Relaxed structures: ScZn3AlO6

In ScZn3AlO6, every Zn atom was replaced by Mg, Cu or Cd. Each began in the structure of ScZn3AlO6, and the atoms and the lattice relaxed within its symmetry.

ScZn3AlO6 (R3m), relaxed in PBEsol (Quantum ESPRESSO):
{"group": "R3m", "cell": {"a": 3.213, "c": 41.144}, "sites": [["Al", "3a", 0, 0, 0.6045], ["O", "3a", 0, 0, 0.0476], ["O", "3a", 0, 0, 0.4307], ["O", "3a", 0, 0, 0.5584], ["O", "3a", 0, 0, 0.6506], ["O", "3a", 0, 0, 0.8277], ["O", "3a", 0, 0, 0.9378], ["Sc", "3a", 0, 0, 0.7392], ["Zn", "3a", 0, 0, 0.0002], ["Zn", "3a", 0, 0, 0.4783], ["Zn", "3a", 0, 0, 0.8755]]}

ScCd3AlO6 (R3m), held on the lattice of ScZn3AlO6, relaxed in PBEsol (Quantum ESPRESSO):
{"group": "R3m", "cell": {"a": 3.213, "c": 41.144}, "sites": [["Al", "3a", 0, 0, 0.6058], ["Cd", "3a", 0, 0, 0.0017], ["Cd", "3a", 0, 0, 0.4741], ["Cd", "3a", 0, 0, 0.8764], ["O", "3a", 0, 0, 0.0504], ["O", "3a", 0, 0, 0.4255], ["O", "3a", 0, 0, 0.5634], ["O", "3a", 0, 0, 0.6483], ["O", "3a", 0, 0, 0.8277], ["O", "3a", 0, 0, 0.9394], ["Sc", "3a", 0, 0, 0.7377]]}
